Relaxed structures: MgTi on amorphous HfO2

The learned potential PET-MAD made the oxide and the electrode by melting and quenching. DFT then relaxed the atoms toward forces of 0.1 eV/Å.

A periodic stack of oxide and electrode (Hf42Mg30O84Ti29), relaxed in r2SCAN:
185
Lattice="10.5 0 0 0 10.5 0 0 0 26.1111" pbc="T T T"
O 8.984 2.817 0.14
Hf 5.572 0.24 0.246
Hf 4.223 5.755 0.163
O 0.087 9.981 0.157
O 7.474 9.707 0.665
Hf 7.18 6.911 0.862
O 1.421 2.257 0.97
O 0.415 7.71 1.199
O 5.86 5.673 1.543
O 3.656 4.379 1.555
O 0.742 4.676 1.608
O 4.774 9.565 1.59
O 3.515 6.95 1.768
O 2.085 10.063 1.805
O 6.346 1.229 2.013
O 9.158 0.631 2.071
O 8.767 6.284 2.148
Hf 0.146 9.524 2.301
Hf 2.215 3.409 2.498
Hf 0.221 6.287 2.629
O 6.779 7.907 2.628
Hf 3.492 8.73 2.829
Hf 7.333 9.845 2.773
Hf 4.548 5.59 3.216
O 9.05 8.672 3.235
O 3.217 1.763 3.264
Hf 5.18 1.721 3.546
O 1.299 7.968 3.521
O 0.712 2.667 3.675
O 5.267 3.689 3.706
Hf 9.331 1.885 3.79
O 2.609 4.936 3.933
O 5.691 10.202 4.047
O 0.232 0.091 4.121
Hf 8.081 6.929 4.068
O 4.313 7.422 4.226
O 8.209 3.432 4.265
O 6.387 5.863 4.328
O 9.898 5.853 4.448
O 2.841 9.857 4.528
O 8.124 0.396 4.645
Hf 1.855 1.204 4.831
O 5.758 1.897 5.537
Hf 6.446 4.052 5.528
Hf 1.508 8.557 5.473
O 7.261 8.153 5.58
O 10.044 2.013 5.769
O 2.731 2.697 5.847
Hf 9.543 4.26 5.846
O 4.623 5.176 5.966
Hf 5.452 7.178 6
O 10.052 8.554 6.027
Hf 6.355 10.393 5.99
Hf 2.604 4.779 6.085
Hf 9.648 0.046 6.229
O 2.346 6.974 6.257
O 1.302 10.494 6.49
O 5.067 9.024 6.732
O 7.959 3.483 6.871
O 0.761 4.579 6.867
Mg 4.292 2.219 7.065
Mg 8.663 7.483 7.058
O 7.934 10.357 7.261
Ti 7.751 4.92 8.046
Ti 4.966 5.008 8.127
Mg 2.822 7.061 8.241
Mg 1.521 0.488 8.402
Ti 0.052 5.401 8.532
Mg 4.574 9.934 8.456
Mg 2.43 3.652 9.135
Mg 8.173 0.278 9.183
Mg 10.449 8.269 9.447
Mg 5.795 2.476 9.472
Mg 9.335 2.989 10.043
Mg 2.668 9.064 10.542
Mg 5.069 7.18 10.551
Ti 1.651 6.202 10.807
Ti 0.064 0.371 10.858
Mg 6.886 4.776 11.023
Ti 9.604 5.736 10.991
Mg 2.849 1.54 11.203
Mg 4.036 4.382 11.393
Mg 8.04 8.791 11.434
Mg 5.442 0.132 11.475
Ti 0.95 3.658 11.945
Ti 8.292 1.052 12.314
Ti 0.432 8.47 12.32
Ti 8.966 3.773 13.034
Ti 3.058 7.103 12.95
Ti 0.538 1.111 13.341
Ti 5.51 8.391 13.3
Ti 2.976 9.911 13.254
Ti 0.457 5.873 13.401
Mg 8.177 6.693 13.411
Mg 6.083 2.99 13.627
Ti 5.431 5.896 13.62
Ti 2.947 4.436 13.976
Ti 9.138 9.574 14.244
Ti 6.245 0.117 14.331
Ti 3.369 1.744 14.25
Ti 1.41 8.445 14.793
Ti 0.474 3.559 14.938
Ti 8.773 1.586 14.974
Ti 4.058 7.541 15.54
Ti 0.933 0.441 15.749
Mg 8.189 4.468 15.793
Ti 1.892 6.035 15.84
Mg 6.869 8.052 15.778
Ti 3.681 10.066 15.839
Ti 9.898 6.974 15.919
Mg 5.086 4.744 16.32
Mg 5.88 1.793 16.672
Mg 2.63 3.039 16.824
Mg 9.07 9.743 17.219
Mg 1.538 8.451 17.577
Mg 10.2 2.187 17.701
Ti 0.226 5.131 17.68
Mg 7.872 6.449 17.984
Mg 3.207 5.757 18.39
Mg 4.966 8.133 18.384
O 5.91 1.632 18.779
O 8.654 10.367 19.183
Hf 4.639 3.039 19.408
O 0.235 1.907 19.7
O 0.52 5.186 19.664
O 6.011 9.133 19.693
O 7.77 6.813 19.902
Hf 6.881 0.367 19.997
O 3.268 4.624 20.019
O 4.939 6.868 20.041
Hf 10.492 10.448 20.018
Hf 1.514 3.43 20.07
O 3.158 2.025 20.3
O 1.932 9.92 20.634
Hf 9.575 6.268 20.664
O 5.714 4.126 20.8
O 10.237 8.422 20.963
Hf 6.559 7.809 21.129
O 8.863 4.481 21.184
O 7.583 1.683 21.341
Hf 4.347 5.631 21.495
O 5.348 0.524 21.605
Hf 3.408 0.474 21.69
Hf 1.669 8.233 21.794
Hf 7.314 3.576 21.891
O 2.556 6.451 21.941
O 7.458 9.582 21.902
O 10.126 0.404 22.026
O 1.147 3.43 22.082
O 8.287 7.183 22.407
O 0.159 6.237 22.491
O 3.398 9.064 22.542
O 5.313 7.125 22.67
Hf 9.252 9 22.919
Hf 10.3 2.169 23.048
O 3.644 4.367 22.97
Hf 6.835 0.74 23.231
O 2.951 1.431 23.306
O 5.829 2.576 23.398
Hf 1.695 5.107 23.418
O 0.797 8.801 23.446
O 8.337 2.422 23.514
O 7.386 4.818 23.478
O 10.188 4.08 24.013
Hf 9.095 5.959 23.957
Hf 4.328 8.251 24.194
O 8.522 10.394 24.184
Hf 3.984 2.874 24.304
O 5.528 9.941 24.404
O 9.357 7.849 24.704
O 0.419 1.598 24.832
O 3.014 6.666 24.762
O 2.26 3.849 25.025
Hf 7.243 3.589 25.096
O 0.559 5.948 25.121
O 2.675 9.21 25.313
O 6.936 1.498 25.441
O 5.279 4.13 25.45
Hf 0.907 7.942 25.377
O 5.547 7.285 25.635
O 8.068 5.452 25.758
O 3.902 1.378 25.901
Hf 0.374 3.657 25.952
Hf 1.994 0.509 26.085
Hf 8.865 0.73 26.052

A periodic stack of oxide and electrode (Hf42Mg30O84Ti29), relaxed in r2SCAN:
185
Lattice="10.5 0 0 0 10.5 0 0 0 25.3111" pbc="T T T"
O 5.094 1.021 0.086
O 6.834 8.885 0.139
Hf 7.51 0.25 0.219
Hf 5.603 3.134 0.177
O 0.385 1.759 0.312
O 9.606 8.007 0.364
O 1.145 5.583 0.689
O 7.293 2.147 0.891
Hf 2.605 7.304 0.871
O 3.962 8.86 0.862
O 2.736 0.668 1.325
O 4.135 2.983 1.666
O 7.14 6.764 1.674
Hf 5.626 8.148 1.707
O 8.955 10.443 1.688
O 9.367 3.665 1.822
O 6.126 4.303 1.828
O 4.2 6.447 1.777
Hf 4.452 1.038 2.211
Hf 10.412 1.575 2.197
O 6.154 10.198 2.203
Hf 0.235 4.972 2.423
O 1.43 7.657 2.421
Hf 10.054 8.624 2.416
Hf 7.582 3.239 2.737
O 9.5 6.568 2.711
Hf 4.274 4.641 2.898
O 0.981 3.038 3.121
O 0.696 10.442 3.08
O 2.306 5.229 3.305
O 8.763 1.722 3.545
O 8.301 8.704 3.49
O 6.074 1.906 3.621
Hf 7.563 6.702 3.71
Hf 7.567 0.098 3.753
O 5.808 7.941 3.771
O 3.678 0.309 3.877
O 8.052 4.681 4.053
O 5.506 5.334 4.319
O 3.705 3.192 4.464
O 0.315 8.454 4.497
O 0.237 5.142 4.589
Hf 1.603 6.808 4.654
Hf 1.861 10.18 4.82
Hf 1.714 3.572 4.919
O 2.946 8.296 4.939
O 6.141 10.311 5.247
Hf 4.816 1.527 5.406
O 1.403 1.602 5.389
O 8.561 6.851 5.488
Hf 4.831 8.742 5.527
O 8.717 10.351 5.611
Hf 9.005 4.836 5.89
O 2.862 5.41 5.894
O 3.613 0.038 6.246
Hf 5.011 5.019 6.234
Hf 9.659 8.455 6.244
O 10.367 3.362 6.375
O 0.734 7.015 6.549
O 5.269 7.028 6.537
Hf 9.999 1.285 6.586
O 7.074 4.542 6.639
O 0.665 9.981 6.604
O 4.777 3.021 6.863
Ti 7.211 0.07 7.003
Mg 2.501 6.581 7.52
Ti 6.748 2.636 7.592
Mg 3.577 9.871 8.09
Ti 5.364 7.772 8.387
Mg 10.036 3.626 8.507
Mg 7.511 5.415 8.547
Mg 10.351 6.602 8.589
Mg 3.876 2.584 8.727
Mg 0.617 9.778 8.684
Mg 8.224 8.68 9.03
Ti 8.609 1.273 9.425
Mg 5.879 0.214 9.733
Mg 4.773 5.439 9.931
Mg 1.929 4.747 9.99
Ti 6.423 3.05 10.141
Ti 2.674 7.739 10.134
Mg 1.038 1.846 10.295
Ti 3.202 10.352 10.915
Ti 8.745 3.842 11.245
Mg 7.556 6.62 11.178
Ti 4.902 8.11 11.399
Mg 0.278 9.487 11.525
Mg 0.162 6.601 11.614
Ti 3.956 2.768 11.725
Mg 7.721 9.565 11.828
Ti 6.755 1.908 12.165
Ti 3.334 5.818 12.434
Mg 0.984 3.814 12.621
Ti 6.081 4.532 12.643
Mg 9.588 1.318 12.753
Ti 4.613 0.063 12.877
Ti 2.594 8.442 12.903
Mg 2.053 1.039 13.611
Ti 8.82 5.338 13.6
Mg 6.377 7.736 13.949
Ti 7.795 2.972 14.338
Ti 9.263 8.119 14.324
Ti 0.987 6.409 14.365
Ti 7.061 0.173 14.541
Ti 5.168 2.187 14.454
Mg 3.105 4.152 14.801
Ti 3.691 6.966 14.78
Ti 6.314 5.128 15.316
Mg 0.137 3.391 15.36
Ti 4.561 9.828 15.39
Mg 9.768 0.428 15.83
Mg 1.67 8.884 15.847
Ti 9.252 5.867 16.099
Mg 2.63 1.501 16.488
Ti 7.114 8.979 16.582
Ti 5.944 1.216 17.004
Ti 7.973 3.496 16.965
Mg 4.684 7.358 17.219
Mg 1.687 5.947 17.279
Mg 4.936 3.899 17.507
Ti 7.24 6.32 17.699
Mg 9.616 8.169 17.967
O 6.761 10.311 18.123
O 2.259 2.263 18.293
O 9.09 2.837 18.573
Hf 8.399 0.856 18.724
O 5.012 2.023 18.72
O 2.301 6.076 19.212
Mg 2.901 8.716 19.232
O 4.982 4.527 19.348
O 4.597 7.432 19.28
Hf 0.584 2.42 19.357
Hf 8.886 4.758 19.416
Hf 5.999 8.919 19.446
O 7.631 6.532 19.607
O 1.775 10.395 19.599
Hf 3.38 1.216 19.712
O 0.375 4.374 19.745
O 4.375 9.97 19.734
O 10.113 7.796 20.142
O 9.844 1.044 20.416
O 7.154 1.114 20.407
Hf 3.964 5.855 20.371
Hf 5.88 2.935 20.475
O 7.67 3.868 20.716
Hf 0.868 6.198 20.68
Hf 0.276 9.702 20.722
O 1.897 2.34 20.936
O 2.067 8.08 20.971
Hf 8.315 7.384 21.337
O 4.349 1.892 21.373
O 6.578 8.55 21.365
O 9.466 5.591 21.485
O 4.691 4.346 21.732
O 2.267 5.271 21.843
O 9.053 9.393 21.883
Hf 8.088 0.992 22.184
O 4.408 7.011 22.165
O 6.971 5.902 22.344
Hf 3.055 3.142 22.46
O 6.839 2.597 22.66
Hf 8.122 4.22 22.748
O 0.831 10.189 22.675
O 9.4 2.497 22.757
O 0.597 7.227 22.942
Hf 2.686 7.964 22.895
Hf 6.062 8.682 23.337
Hf 5.193 5.5 23.382
O 4.144 9.327 23.387
O 6.844 0.021 23.472
O 1.222 3.575 23.505
O 8.223 7.829 23.492
O 2.586 1.466 23.657
Hf 0.481 1.621 23.724
Hf 10.053 8.888 23.847
Hf 0.87 5.429 24.028
O 9.234 0.243 24.234
O 4.221 3.854 24.175
O 9.331 5.32 24.259
O 2.839 6.429 24.264
O 6.82 4.605 24.507
O 5.812 7.007 24.576
O 1.783 8.871 24.731
Hf 3.26 0.03 24.897
Hf 7.9 6.621 25.104

A periodic stack of oxide and electrode (Hf42Mg30O84Ti29), relaxed in r2SCAN:
185
Lattice="10.5 0 0 0 10.5 0 0 0 25.9092" pbc="T T T"
Hf 2.307 9.886 0.184
O 0.79 0.681 0.305
Hf 1.086 4.128 0.278
Hf 5.466 9.68 0.516
O 7.474 3.231 0.654
O 6.767 8.097 0.8
O 9.255 6.245 1.005
O 6.827 5.545 1.087
O 4.478 2.854 1.232
O 10.049 3.234 1.204
O 1.466 6.07 1.397
O 4.082 6.24 1.5
O 3.587 0.232 1.615
Hf 9.868 1.121 1.626
Hf 0.033 7.739 1.695
Hf 6.299 2.01 1.79
O 9.446 9.477 1.775
O 6.919 0.074 1.875
O 2.212 3.789 1.994
Hf 8.446 4.479 1.974
O 1.792 8.857 1.969
Hf 5.907 6.836 2.327
O 4.934 8.698 2.4
O 1.121 1.291 2.714
Hf 3.18 2.175 2.792
O 7.928 2.571 3.026
Hf 2.969 5.435 3.054
Hf 3.237 9.352 3.325
Hf 7.941 9.651 3.291
O 5.128 1.585 3.382
O 7.104 5.207 3.482
O 9.696 4.908 3.562
O 7.411 7.77 3.632
O 10.106 7.504 3.721
O 9.408 0.565 3.808
O 4.879 6.127 4.013
O 2.789 7.412 3.961
O 3.917 3.821 4.06
O 3.033 0.694 4.296
Hf 8.511 6.3 4.645
O 7.003 0.217 4.734
Hf 0.841 0.848 4.667
O 1.703 5.34 4.74
O 1.563 2.808 4.767
O 1.34 9.397 4.82
Hf 8.075 1.995 5.055
Hf 5.976 4.59 5.142
O 4.545 9.245 5.093
Hf 1.131 7.409 5.211
Hf 4.984 0.838 5.294
Hf 10.487 4.113 5.343
O 6.186 2.628 5.514
O 8.32 4.096 5.518
Hf 4.463 7.317 5.675
O 9.978 2.052 5.862
O 10.05 6.186 6.026
O 6.762 6.346 6.005
Hf 2.892 3.797 6.055
O 3.775 2.064 6.406
O 4.373 5.182 6.387
O 2.656 7.307 6.684
O 1.091 4.23 7.103
Mg 9.975 1.534 7.917
Ti 6.654 6.869 8.019
Mg 7.138 0.437 8.055
Mg 3.251 1.16 8.095
Mg 10.351 5.888 8.071
Mg 1.926 8.656 8.13
Mg 4.952 9.157 8.114
Ti 3.83 6.3 8.357
Mg 9.298 8.829 8.836
Mg 1.754 3.653 8.985
Mg 7.6 3.777 9.222
Mg 4.574 3.367 10.139
Mg 1.179 0.274 10.355
Mg 4.949 0.492 10.447
Ti 6.812 8.514 10.375
Ti 8.468 6.374 10.473
Ti 3.682 8.231 10.508
Ti 5.596 6.052 10.572
Ti 0.89 7.578 10.738
Mg 8.116 0.834 10.989
Ti 2.811 5.65 11.016
Mg 10.161 3.562 11.06
Ti 9.288 8.684 12.042
Ti 7.478 4.327 12.218
Ti 3.396 1.627 12.633
Ti 9.858 5.984 12.732
Ti 5.752 9.442 12.655
Ti 2.349 9.534 12.737
Ti 4.566 4.481 12.797
Ti 7.239 7.042 12.838
Ti 6.071 2.059 12.928
Ti 4.341 7.228 12.936
Mg 10.369 1.066 13.054
Ti 1.699 6.924 13.339
Mg 1.702 3.916 13.56
Ti 7.883 9.868 14.378
Mg 9.319 3.695 14.64
Ti 0.193 8.909 14.631
Ti 4.779 0.174 14.677
Ti 2.092 0.743 14.904
Ti 4.192 2.823 14.896
Mg 6.433 4.882 14.914
Ti 8.692 7.065 15.098
Ti 5.902 7.986 15.103
Ti 2.947 8.395 15.109
Ti 3.634 5.849 15.289
Ti 0.712 6.327 15.728
Mg 6.859 2.004 15.939
Mg 9.824 0.999 16.162
Mg 1.645 3.356 16.546
Mg 3.986 1.014 17.442
Mg 6.74 6.309 17.391
Mg 1.495 9.543 17.386
Mg 6.725 9.677 17.458
Mg 4.428 4.078 17.627
Mg 9.594 4.769 17.551
Mg 9.536 7.866 17.7
Mg 4.255 7.994 17.691
Mg 2.123 6.084 18.024
O 0.857 9.422 19.246
O 6.751 6.121 19.358
O 0.99 2.135 19.479
O 6.404 9.131 19.468
O 9.564 4.452 19.595
O 6.873 2.655 19.718
O 3.962 7.85 19.734
O 9.196 7.724 19.752
Hf 1.075 3.982 19.976
O 1.935 6.132 20.134
Hf 7.619 4.447 20.165
Hf 4.619 9.758 20.27
Hf 4.573 2.558 20.384
Hf 0.596 7.706 20.44
Hf 0.732 0.506 20.567
Hf 4.043 5.926 20.601
Hf 7.355 7.692 20.6
O 9.279 0.684 20.668
O 3.15 0.836 20.79
O 2.984 3.823 20.917
O 5.673 0.896 21.072
O 5.559 4.359 21.097
Hf 7.623 1.501 21.268
O 7.88 5.89 21.803
O 5.528 7.061 21.781
O 1.132 9.112 21.752
O 8.059 3.422 21.966
O 0.681 4.186 21.985
O 7.574 9.091 22.015
O 10.441 6.856 22.269
O 4.11 9.435 22.307
O 1.129 1.351 22.449
O 3.906 5.46 22.698
Hf 2.991 0.57 22.883
Hf 6.181 5.131 22.942
Hf 9.616 4.989 22.988
O 3.63 2.521 23.143
Hf 2.408 4.166 23.164
O 7.519 1.116 23.285
Hf 4.565 7.894 23.494
Hf 0.522 8.308 23.645
O 9.861 10.035 23.586
O 2.61 7.389 23.821
Hf 7.886 9.658 23.788
O 9.66 3.005 24.002
O 5.871 3.447 24.123
O 1.747 10.006 24.118
Hf 0.161 1.26 24.317
O 7.976 4.957 24.302
O 5.866 6.532 24.39
O 0.582 5.246 24.474
O 8.881 7.874 24.453
O 6.004 9.213 24.47
Hf 7.766 2.653 24.663
O 3.743 0.591 24.918
O 1.737 2.713 24.885
Hf 4.383 2.487 25.148
O 3.07 4.777 25.168
Hf 7.641 6.672 25.52
O 8.897 1.107 25.619
O 1.009 8.097 25.696
O 3.884 8.456 25.726
O 5.994 1.265 25.771
Hf 2.768 6.688 25.827

A periodic stack of oxide and electrode (Hf42Mg30O84Ti29), relaxed in r2SCAN:
185
Lattice="10.5 0 0 0 10.5 0 0 0 25.3647" pbc="T T T"
O 9.478 0.737 0.025
Hf 5.86 4.56 0.139
O 9.114 8.72 0.183
O 4.689 0.498 0.271
Hf 3.274 2.1 0.316
Hf 3.565 7.288 0.508
O 1.342 1.566 0.715
Hf 7.537 7.427 0.71
O 8.944 3.179 0.969
O 9.366 6.424 1.249
O 7.247 10.471 1.165
O 1.794 6.619 1.44
O 5.602 7.924 1.412
O 5.774 3 1.546
O 0.715 9.662 1.627
O 6.996 5.538 1.744
O 4.29 5.701 1.669
O 3.3 8.978 1.684
O 3.193 3.454 1.796
Hf 7.565 1.981 1.87
Hf 5.209 9.943 1.929
Hf 9.225 9.729 2.039
Hf 9.158 4.753 2.331
O 3.51 0.942 2.513
O 0.57 4.035 2.549
O 7.949 8.244 2.612
Hf 2.398 5.178 2.674
O 8.928 0.951 3.025
Hf 2.09 10.076 3.02
O 6.099 1.085 3.197
Hf 4.553 2.6 3.302
O 7.938 3.386 3.28
Hf 5.644 5.954 3.257
O 4.952 9.466 3.939
O 9.895 9.222 3.955
O 0.984 1.042 4.115
O 8.826 5.801 4.111
O 3.697 6.271 4.108
O 3.029 3.673 4.223
O 5.75 4.225 4.235
Hf 0.988 3.022 4.361
O 1.234 5.329 4.533
O 2.336 8.759 4.543
Hf 8.301 7.824 4.563
O 6.289 7.205 4.664
Hf 9.335 0.447 5.021
Hf 5.964 0.307 5.19
O 4.502 1.677 5.164
O 9.723 3.35 5.187
Hf 7.568 3.619 5.289
Hf 4.234 8.05 5.286
O 7.742 9.647 5.293
O 7.61 1.623 5.516
Hf 2.903 5.089 5.888
Hf 10.138 5.527 5.915
O 9.77 7.484 5.963
Hf 1.167 8.537 6.208
O 1.664 3.39 6.308
O 0.001 10.238 6.49
O 8.179 5.036 6.573
O 4.312 6.421 6.65
O 5.191 9.42 6.555
Mg 3.269 2.004 6.708
O 1.531 6.452 6.734
Ti 3.561 9.601 7.845
Mg 5.685 5.81 8.002
Mg 0.6 3.317 8.069
Ti 3.001 7.082 8.143
Ti 1.04 0.142 8.172
Mg 6.453 9.221 8.249
Mg 5.785 2.679 8.523
Ti 8.349 4.705 8.49
Mg 8.598 1.689 8.892
Mg 0.133 6.424 8.858
Mg 3.254 3.99 9.082
Ti 3.334 1.073 9.393
Mg 9.102 9.397 9.651
Ti 1.741 8.658 10.044
Ti 7.464 6.987 10.122
Ti 0.665 1.579 10.347
Mg 4.607 8.196 10.525
Ti 2.433 6.084 10.686
Ti 6.123 0.394 10.788
Mg 7.276 3.202 11.029
Ti 5.264 5.24 10.987
Mg 10.163 4.288 11.113
Ti 4.229 2.669 11.461
Ti 10.058 7.244 11.632
Mg 2.878 0.166 11.88
Ti 8.888 1.007 11.945
Ti 0.107 9.769 11.94
Ti 7.669 8.848 12.285
Ti 7.783 5.867 12.467
Ti 2.207 7.726 12.702
Ti 3.283 4.817 13.032
Mg 1.216 2.404 13.056
Ti 5.277 6.71 13.287
Mg 4.839 9.496 13.268
Ti 5.823 3.996 13.357
Ti 6.757 1.062 13.459
Mg 0.462 5.402 13.879
Mg 8.756 3.28 13.991
Ti 4.167 1.992 14.251
Mg 9.907 8.065 14.407
Mg 1.794 10.239 14.376
Mg 9.351 0.397 14.823
Mg 6.914 8.875 15.241
Mg 7.58 5.785 15.379
Mg 2.914 7.299 15.367
Mg 4.445 4.725 15.758
Ti 6.565 1.84 15.896
Ti 4.203 10.362 15.913
Mg 1.707 2.31 16.258
Ti 1.131 9.334 16.932
Ti 4.736 2.179 17.398
Mg 9.223 3.717 17.446
Mg 8.661 8.145 17.681
Mg 2.098 5.374 17.831
O 8.974 1.797 17.942
Mg 6.001 9.97 17.857
Mg 6.241 4.524 18.064
Ti 3.451 8.291 18.053
Ti 2.842 0.498 18.151
O 10.326 9.194 18.376
Hf 10.436 0.814 18.94
O 7.947 4.062 19.073
O 0.506 5.768 19.155
Hf 7.425 1.956 19.292
O 5.477 2.745 19.262
Hf 0.935 7.744 19.455
O 4.792 7.994 19.488
O 2.832 4.506 19.584
O 5.873 5.628 19.636
O 8.233 7.71 19.595
O 6.251 10.35 19.803
O 8.686 0.313 20.042
O 3.109 0.888 20.095
Hf 4.052 6.164 20.166
O 10.157 2.682 20.28
Hf 3.741 2.84 20.291
Hf 7.746 5.76 20.412
Hf 4.344 9.727 20.435
Hf 0.736 4.426 20.654
O 0.604 0.44 20.889
Hf 7.561 9.177 20.933
O 7.43 2.096 21.395
O 9.521 5.196 21.431
O 0.848 8.069 21.357
O 2.071 2.947 21.678
Hf 9.447 1.433 21.797
O 4.507 4.078 21.803
O 7.241 7.263 21.832
O 1.935 5.572 21.922
O 4.139 6.94 22.01
Hf 2.123 0.945 22.102
O 7.056 4.707 22.07
O 5.738 9.241 22.112
O 3.093 9.57 22.103
O 4.435 1.403 22.161
O 8.59 10.085 22.526
Hf 2.248 7.684 22.645
Hf 6.092 2.874 22.715
O 9.432 3.007 23.177
Hf 5.795 7.284 23.232
O 0.425 1.046 23.344
Hf 3.099 4.598 23.343
Hf 8.685 5.015 23.349
O 9.537 6.817 23.612
Hf 4.699 10.356 23.636
O 6.486 0.981 23.786
O 2.736 0.565 24.133
O 4.125 8.4 24.215
O 7.119 3.601 24.333
O 2.233 6.297 24.319
O 1.242 8.544 24.315
O 4.533 3.247 24.411
O 1.994 3.344 24.449
O 4.651 5.809 24.384
Hf 7.925 10.242 24.423
O 6.708 8.666 24.495
O 7.116 6.112 24.552
O 10.303 4.784 24.827
Hf 10.487 2.802 24.922
Hf 0.887 10.383 25.006
Hf 0.232 6.788 25.111

A periodic stack of oxide and electrode (Hf42Mg30O84Ti29), relaxed in r2SCAN:
185
Lattice="10.5 0 0 0 10.5 0 0 0 25.9058" pbc="T T T"
Hf 5.545 3.979 0.125
Hf 1.835 4.771 0.146
Hf 0.804 1.428 0.159
O 9.418 2.134 0.695
O 7.569 5.235 0.659
Hf 10.142 8.622 0.687
Hf 7.538 1.176 0.86
O 5.447 1.967 1.081
O 10.288 4.731 1.106
O 1.056 10.117 1.068
O 8.847 9.982 1.463
O 1.208 7.68 1.605
O 6.576 7.358 1.834
O 3.776 9.631 1.767
O 1.191 2.362 1.948
O 5.378 4.608 2.045
O 2.123 5.361 1.97
O 6.506 10.162 1.991
O 9.329 7.447 2.208
O 7.568 2.841 2.289
Hf 9.641 3.158 2.565
Hf 7.11 5.514 2.682
Hf 2.047 9.137 2.771
Hf 0.482 6.116 2.88
Hf 7.837 8.726 2.872
Hf 5.427 2.814 3.033
O 3.848 1.377 3.134
O 8.982 4.962 3.34
Hf 5.07 10.284 3.356
O 1.27 0.257 3.742
Hf 2.139 2.317 3.721
O 0.811 3.959 3.858
O 9.268 1.923 4.14
O 1.264 7.746 4.13
O 6.234 1.354 4.224
O 3.813 3.57 4.16
O 7.506 6.912 4.178
O 3.644 9.112 4.236
O 6.606 4.194 4.445
O 8.985 9.47 4.407
O 6.296 9.119 4.566
Hf 10.284 0.437 5.088
O 10.49 5.942 5.13
O 4.75 6.276 5.16
Hf 7.447 2.401 5.514
Hf 8.437 5.739 5.455
O 1.249 2.042 5.623
Hf 4.517 8.074 5.71
Hf 4.543 4.423 5.817
O 8.984 3.764 6.013
Hf 0.622 4.127 5.972
Hf 0.762 7.635 6.172
Hf 7.761 9.155 6.159
O 8.342 0.632 6.319
O 5.644 2.824 6.431
O 8.945 7.516 6.418
O 2.631 4.214 6.468
O 0.35 9.608 6.526
O 2.748 7.902 6.621
O 5.926 8.771 7.058
Mg 2.382 2.36 7.404
Mg 8.816 3.821 8.079
Mg 8.404 0.846 8.394
Mg 5.888 2.617 8.373
Mg 8.891 6.838 8.397
Mg 0.619 10.038 8.524
Mg 2.936 8.027 8.605
Ti 1.082 5.179 8.693
Mg 6.171 5.685 8.66
Ti 6.091 8.843 8.98
Mg 3.786 0.628 9.537
Ti 0.653 2.682 9.739
Mg 3.53 3.543 10.063
Ti 0.601 7.41 10.185
Ti 8.742 9.001 10.18
Mg 6.641 0.713 10.606
Ti 9.371 4.554 10.703
Mg 4.021 6.43 10.709
Ti 2.033 9.563 11.106
Ti 9.873 0.665 11.166
Mg 7.054 6.995 11.275
Ti 1.395 5.12 11.374
Mg 6.084 4.14 11.53
Ti 1.857 1.782 11.966
Mg 4.886 9.117 11.99
Ti 4.407 1.609 12.447
Ti 9.62 6.378 12.354
Ti 10.445 8.775 12.625
Mg 7.807 2.156 12.74
Ti 7.962 9.783 12.75
Ti 2.372 7.413 12.882
Ti 3.145 4.335 12.986
Ti 0.029 3.473 13.193
Ti 2.63 10.193 13.661
Ti 10.296 0.769 13.804
Mg 5.553 6.374 13.852
Ti 8.288 4.812 14.001
Ti 0.832 5.862 14.444
Ti 8.597 7.492 14.433
Ti 2.455 2.304 14.51
Mg 5.606 3.254 14.618
Mg 5.726 0.127 14.651
Ti 8.45 2.292 15.501
Mg 0.77 8.742 15.497
Mg 3.484 7.703 15.614
Ti 8.636 10.013 15.601
Mg 3.337 4.672 15.909
Ti 0.052 3.885 15.995
Ti 0.562 1.2 16.257
Mg 6.445 8.162 16.358
Mg 3.275 0.171 16.58
Mg 7.304 4.776 16.725
Mg 9.479 6.927 17.123
Mg 6.682 1.327 17.601
Mg 1.653 6.028 17.587
Ti 9.521 2.587 18.047
Ti 1.742 2.813 18.116
Mg 9.85 10.01 18.077
O 6.691 5.514 18.507
Mg 4.601 5.642 18.52
O 0.117 6.409 18.861
O 6.236 1.924 19.497
O 8.843 3.793 19.505
O 2.657 1.971 19.643
Hf 6.899 7.403 19.58
O 4.882 7.277 19.675
Hf 0.238 4.522 19.861
O 10.39 9.779 19.91
Hf 1.866 0.105 19.962
Hf 6.846 3.936 19.957
O 4.757 4.292 20.017
O 2.044 8.463 20.036
O 8.746 7.919 20.184
O 6.723 9.479 20.204
O 3.848 10.031 20.225
Hf 0.255 7.667 20.473
Hf 5.389 0.664 20.771
Hf 3.082 3.63 20.781
O 2.07 5.58 20.832
O 6.978 5.936 21.036
Hf 3.743 8.033 21.081
Hf 8.558 9.799 21.183
O 9.25 1.14 21.555
O 0.643 3.532 21.612
O 4.255 1.994 21.862
O 6.976 3.54 21.928
O 10.307 6.287 21.935
O 1.58 0.518 21.979
O 10.356 8.805 22.246
O 6.793 0.543 22.254
O 4.401 6.284 22.421
O 4.692 9.069 22.574
Hf 0.037 1.954 22.679
O 2.303 7.687 22.654
Hf 6.252 5.434 22.809
Hf 1.597 5.6 22.848
O 8.044 8.782 22.825
O 2.762 3.894 22.863
Hf 7.099 2.202 23.538
Hf 1.36 9.506 23.471
Hf 9.395 7.31 23.577
O 9.019 2.867 23.678
O 6.239 7.387 23.718
Hf 6.392 9.535 23.706
Hf 3.759 2.456 23.859
O 5.481 3.606 23.871
O 7.955 5.602 24.03
Hf 4.065 7.396 24.143
O 0.231 0.538 24.266
O 5.101 0.891 24.298
O 0.021 5.574 24.379
O 2.561 6.081 24.679
O 0.336 8.25 24.677
O 2.955 9.107 24.752
O 7.509 0.446 24.859
O 0.791 3.231 25.031
O 2.695 1.222 25.174
Hf 9.188 4.22 25.259
O 5.145 5.879 25.301
O 7.281 2.983 25.448
O 8.517 7.921 25.394
O 5.411 8.811 25.429
O 3.547 3.649 25.68
Hf 6.812 6.984 25.76
Hf 4.077 10.361 25.83
